Relaxed structures from a DFT study of Si on C's site next to vanadium (V, which isn't a vacancy) on Si's site in SiC (P63mc); 4H polytype

They can include metastable forms, forms that only their symmetry keeps from distorting, and reference structures, such as a clean host or a free molecule. Many lattices were held, and may come from another functional. Learned potentials proposed many of the starting structures, and made any amorphous part.

A supercell with the defect (47 C, 48 Si and 1 V atoms, charge +2, net moment 1 μB), relaxed in HSE06:
96
Lattice="9.2337 5.3311 0 -9.2337 5.3311 0 0 5.3311 10.0772" pbc="T T T"
Si -4.627 2.677 0.004
Si 1.6 2.7 0.045
Si 4.634 2.686 0.001
Si -6.148 5.327 0.009
Si 0.002 5.343 0.013
Si 3.101 5.336 0.004
Si -3.093 5.364 0.012
Si -1.531 7.982 0.006
Si 1.561 7.968 0.013
Si -1.621 2.806 0.113
Si 0.083 10.527 0.109
C -1.545 2.69 1.946
C 1.547 2.67 1.903
C -6.156 5.336 1.888
C -3.079 5.338 1.899
C 0.006 5.334 1.896
C 3.092 5.333 1.889
C 6.198 5.356 1.852
C -4.605 8.005 1.884
C -1.535 7.996 1.893
C 1.547 7.991 1.9
C 4.616 7.992 1.886
C 0.022 10.646 1.944
Si 0.008 1.782 2.524
Si -4.624 4.437 2.504
Si 4.637 4.45 2.498
Si -1.536 4.469 2.544
Si 1.548 4.451 2.528
Si -6.142 7.11 2.527
Si -3.075 7.115 2.521
Si 0.006 7.11 2.524
Si 3.083 7.105 2.526
Si 6.15 7.116 2.534
Si -1.533 9.765 2.533
Si 1.564 9.758 2.548
C -1.542 4.45 4.43
C 1.538 4.441 4.423
C -6.155 7.106 4.417
C -3.08 7.105 4.415
C -0.002 7.107 4.423
C 3.071 7.099 4.42
C 6.151 7.104 4.42
C -4.602 9.773 4.392
C -1.543 9.771 4.424
C 1.537 9.765 4.434
C 4.585 9.752 4.382
C 0 12.444 4.409
Si -3.126 5.308 4.959
Si 0.002 5.337 5.032
Si 3.091 5.32 5.011
Si -7.695 7.994 5.037
Si -4.618 7.999 5.027
Si -1.538 7.993 5.028
Si 1.535 7.989 5.037
Si 4.606 7.987 5.032
Si 7.692 7.996 5.033
Si -3.08 10.662 5.041
Si -0.003 10.674 5.018
Si 3.07 10.659 5.035
C 6.013 10.582 6.831
C -4.622 7.99 6.92
C 4.592 7.975 6.923
C -6.123 10.628 6.901
C -3.08 10.654 6.929
C -0.013 10.707 6.906
C 3.048 10.653 6.925
C -1.549 13.328 6.923
C 1.531 13.329 6.927
C -0.015 5.331 6.962
C -1.549 7.982 6.96
C 1.515 7.982 6.954
Si -1.742 6.101 7.29
Si 1.623 6.173 7.5
Si 6.129 8.844 7.537
Si -0.001 8.982 7.498
Si 4.567 11.552 7.538
Si -6.159 8.866 7.556
Si -3.104 8.89 7.574
Si 3.074 8.884 7.567
Si -4.612 11.543 7.557
Si -1.559 11.56 7.559
Si 1.535 11.561 7.558
Si -0.009 14.194 7.574
V -0.345 6.916 8.727
C 1.557 6.231 9.444
C 0.018 8.896 9.447
C 6.192 8.908 9.43
C 4.654 11.569 9.431
C -6.162 8.888 9.45
C -3.121 8.934 9.464
C 3.102 8.902 9.454
C -1.541 11.547 9.453
C 1.557 11.532 9.453
C -4.623 11.576 9.451
C 0.021 14.158 9.465
Si 6.191 10.683 10.039

A supercell with the defect (47 C, 48 Si and 1 V atoms, charge +2, net moment 1 μB), relaxed in PBEsol:
96
Lattice="9.2337 5.3311 0 -9.2337 5.3311 0 0 5.3311 10.0772" pbc="T T T"
Si -4.627 2.675 0.005
Si 1.597 2.697 0.045
Si 4.635 2.687 0.001
Si -6.15 5.327 0.009
Si 0.001 5.342 0.012
Si 3.103 5.337 0.005
Si -3.092 5.361 0.014
Si -1.531 7.982 0.007
Si 1.559 7.97 0.014
Si -1.614 2.789 0.106
Si 0.071 10.542 0.102
C 6.201 5.357 1.848
C -1.545 2.689 1.946
C 1.545 2.669 1.904
C -6.157 5.336 1.889
C -3.079 5.337 1.901
C 0.006 5.333 1.896
C 3.092 5.333 1.891
C -4.605 8.005 1.884
C -1.535 7.996 1.894
C 1.546 7.991 1.9
C 4.615 7.991 1.887
C 0.021 10.647 1.944
Si 0.006 1.781 2.523
Si -4.624 4.436 2.504
Si -1.535 4.468 2.543
Si 1.547 4.45 2.528
Si 4.64 4.451 2.494
Si -6.142 7.11 2.526
Si -3.074 7.115 2.522
Si 0.005 7.11 2.525
Si 3.081 7.105 2.527
Si 6.15 7.116 2.534
Si -1.533 9.764 2.534
Si 1.563 9.758 2.547
C -1.541 4.45 4.431
C 1.537 4.442 4.423
C -6.155 7.106 4.416
C -3.079 7.105 4.417
C -0.002 7.106 4.423
C 3.069 7.1 4.422
C 6.151 7.104 4.421
C -4.6 9.773 4.388
C -1.544 9.77 4.426
C 1.536 9.764 4.435
C 4.584 9.751 4.382
C -0.001 12.446 4.408
Si -3.125 5.309 4.958
Si 0.001 5.338 5.038
Si 3.092 5.319 5.008
Si -7.696 7.994 5.038
Si -4.618 8 5.027
Si -1.537 7.991 5.033
Si 1.532 7.988 5.04
Si 4.606 7.988 5.033
Si 7.692 7.996 5.033
Si -3.08 10.662 5.041
Si -0.004 10.676 5.015
Si 3.07 10.659 5.035
C 6.005 10.577 6.831
C -4.621 7.989 6.919
C 4.588 7.972 6.923
C -6.116 10.623 6.896
C -3.079 10.652 6.929
C -0.015 10.715 6.902
C 3.044 10.651 6.925
C -1.551 13.329 6.922
C 1.53 13.33 6.927
C -0.016 5.335 6.97
C -1.545 7.979 6.968
C 1.51 7.978 6.961
Si -1.748 6.097 7.3
Si 1.631 6.165 7.499
Si 6.127 8.841 7.539
Si -0.004 8.994 7.496
Si 4.563 11.551 7.54
Si -6.159 8.864 7.556
Si -3.104 8.888 7.577
Si 3.072 8.883 7.571
Si -4.611 11.541 7.559
Si -1.561 11.563 7.56
Si 1.534 11.564 7.56
Si -0.012 14.195 7.577
V -0.312 6.936 8.696
C 1.557 6.228 9.44
C 0.017 8.897 9.443
C 6.194 8.91 9.431
C 4.656 11.567 9.432
C -6.163 8.888 9.45
C -3.12 8.93 9.464
C 3.101 8.901 9.456
C -1.542 11.546 9.454
C 1.557 11.533 9.454
C -4.623 11.575 9.451
C 0.018 14.162 9.465
Si 6.208 10.692 10.03

A supercell with the defect (47 C, 48 Si and 1 V atoms, charge +2, net moment 1 μB), relaxed in RPBE:
96
Lattice="9.2337 5.3311 0 -9.2337 5.3311 0 0 5.3311 10.0772" pbc="T T T"
Si -4.627 2.674 0.004
Si 1.598 2.698 0.046
Si 4.639 2.692 -0.001
Si -6.149 5.327 0.009
Si 0.001 5.344 0.013
Si 3.109 5.337 0.003
Si -3.094 5.365 0.013
Si -1.533 7.982 0.007
Si 1.561 7.967 0.014
Si -1.627 2.796 0.119
Si 0.072 10.526 0.114
C 6.206 5.359 1.844
C 1.546 2.67 1.905
C -6.156 5.337 1.889
C -3.079 5.339 1.9
C 0.007 5.334 1.897
C 3.094 5.334 1.889
C -4.604 8.007 1.883
C -1.535 7.997 1.894
C 1.548 7.991 1.901
C 4.616 7.991 1.886
C -1.545 2.691 1.953
C 0.023 10.645 1.951
Si 0.008 1.782 2.524
Si -4.624 4.436 2.503
Si -1.535 4.471 2.544
Si 1.549 4.451 2.527
Si 4.645 4.454 2.491
Si -6.14 7.112 2.526
Si -3.074 7.117 2.521
Si 0.006 7.111 2.524
Si 3.083 7.105 2.526
Si 6.15 7.114 2.536
Si -1.534 9.765 2.535
Si 1.566 9.758 2.549
C 1.537 4.442 4.423
C -1.541 4.45 4.431
C -6.155 7.107 4.416
C -3.08 7.106 4.415
C -0.002 7.107 4.423
C 3.071 7.099 4.421
C 6.151 7.104 4.422
C -4.6 9.774 4.387
C -1.544 9.77 4.427
C 1.537 9.765 4.435
C 4.583 9.75 4.38
C 0 12.445 4.409
Si -3.127 5.308 4.954
Si 0 5.338 5.035
Si 3.092 5.32 5.008
Si -7.695 7.994 5.038
Si -4.618 8.001 5.026
Si -1.538 7.991 5.031
Si 1.534 7.989 5.037
Si 4.606 7.987 5.032
Si 7.692 7.996 5.033
Si -3.081 10.662 5.042
Si -0.003 10.674 5.017
Si 3.07 10.66 5.035
C 6.001 10.574 6.826
C -4.622 7.99 6.918
C 4.589 7.973 6.923
C -6.119 10.625 6.898
C -3.08 10.653 6.93
C -0.015 10.711 6.904
C 3.045 10.652 6.924
C -1.55 13.328 6.922
C 1.53 13.329 6.927
C -0.017 5.33 6.966
C -1.55 7.98 6.964
C 1.515 7.981 6.955
Si -1.752 6.095 7.286
Si 1.626 6.17 7.499
Si 6.128 8.841 7.539
Si -0.002 8.986 7.497
Si 4.563 11.553 7.54
Si -6.16 8.864 7.556
Si -3.106 8.889 7.576
Si 3.074 8.884 7.569
Si -4.612 11.542 7.559
Si -1.561 11.561 7.56
Si 1.534 11.562 7.56
Si -0.011 14.193 7.577
V -0.341 6.919 8.724
C 1.555 6.227 9.443
C -6.163 8.888 9.45
C 0.015 8.895 9.446
C 6.197 8.915 9.429
C 4.663 11.568 9.43
C -3.124 8.935 9.464
C 3.102 8.902 9.454
C -1.542 11.546 9.454
C 1.559 11.531 9.454
C -4.624 11.579 9.451
C 0.02 14.156 9.465
Si 6.24 10.711 10.016

A supercell with the defect (47 C, 48 Si and 1 V atoms, charge +2, net moment 1 μB), relaxed in r2SCAN:
96
Lattice="9.2337 5.3311 0 -9.2337 5.3311 0 0 5.3311 10.0772" pbc="T T T"
Si -4.628 2.677 0.005
Si 1.6 2.7 0.047
Si 4.634 2.687 0.002
Si -6.146 5.328 0.009
Si 0.002 5.347 0.012
Si 3.101 5.337 0.004
Si -3.093 5.364 0.012
Si -1.531 7.983 0.006
Si 1.56 7.97 0.013
Si -1.619 2.804 0.117
Si 0.08 10.531 0.112
C -1.545 2.69 1.949
C 1.548 2.67 1.904
C -6.156 5.336 1.888
C -3.079 5.338 1.899
C 0.007 5.334 1.896
C 3.092 5.334 1.889
C 6.198 5.356 1.852
C -4.605 8.006 1.884
C -1.534 7.996 1.892
C 1.549 7.992 1.899
C 4.616 7.993 1.886
C 0.023 10.646 1.947
Si 0.009 1.782 2.526
Si -4.624 4.437 2.506
Si 4.637 4.45 2.497
Si -1.535 4.469 2.543
Si 1.55 4.451 2.527
Si -6.14 7.11 2.527
Si -3.073 7.115 2.52
Si 0.008 7.11 2.522
Si 3.084 7.105 2.525
Si 6.148 7.116 2.535
Si -1.533 9.764 2.532
Si 1.564 9.759 2.549
C -1.542 4.448 4.429
C 1.539 4.44 4.422
C -6.155 7.104 4.417
C -3.08 7.104 4.414
C -0.001 7.106 4.421
C 3.072 7.099 4.419
C 6.151 7.102 4.421
C -4.603 9.771 4.391
C -1.544 9.77 4.423
C 1.536 9.764 4.434
C 4.585 9.751 4.383
C 0 12.443 4.41
Si -3.126 5.306 4.959
Si 0.002 5.335 5.03
Si 3.092 5.32 5.011
Si -7.695 7.992 5.038
Si -4.618 7.998 5.028
Si -1.539 7.992 5.025
Si 1.535 7.988 5.035
Si 4.606 7.986 5.033
Si 7.691 7.994 5.034
Si -3.081 10.659 5.04
Si -0.004 10.672 5.017
Si 3.07 10.657 5.036
C 6.012 10.582 6.831
C -4.623 7.99 6.92
C 4.592 7.975 6.924
C -6.123 10.629 6.9
C -3.081 10.654 6.929
C -0.014 10.706 6.905
C 3.046 10.652 6.925
C -1.55 13.327 6.923
C 1.531 13.329 6.928
C -0.015 5.329 6.959
C -1.55 7.983 6.957
C 1.516 7.982 6.951
Si -1.741 6.101 7.287
Si 1.623 6.173 7.5
Si 6.129 8.845 7.538
Si -0.002 8.982 7.496
Si 4.564 11.552 7.539
Si -6.16 8.868 7.556
Si -3.105 8.889 7.574
Si 3.073 8.883 7.567
Si -4.612 11.543 7.558
Si -1.56 11.56 7.559
Si 1.532 11.562 7.559
Si -0.011 14.194 7.574
V -0.343 6.919 8.728
C 1.559 6.231 9.444
C 0.019 8.898 9.447
C 6.191 8.91 9.431
C 4.653 11.569 9.432
C -6.162 8.889 9.45
C -3.121 8.934 9.465
C 3.101 8.902 9.455
C -1.542 11.548 9.454
C 1.557 11.535 9.453
C -4.623 11.576 9.451
C 0.02 14.16 9.465
Si 6.198 10.689 10.036
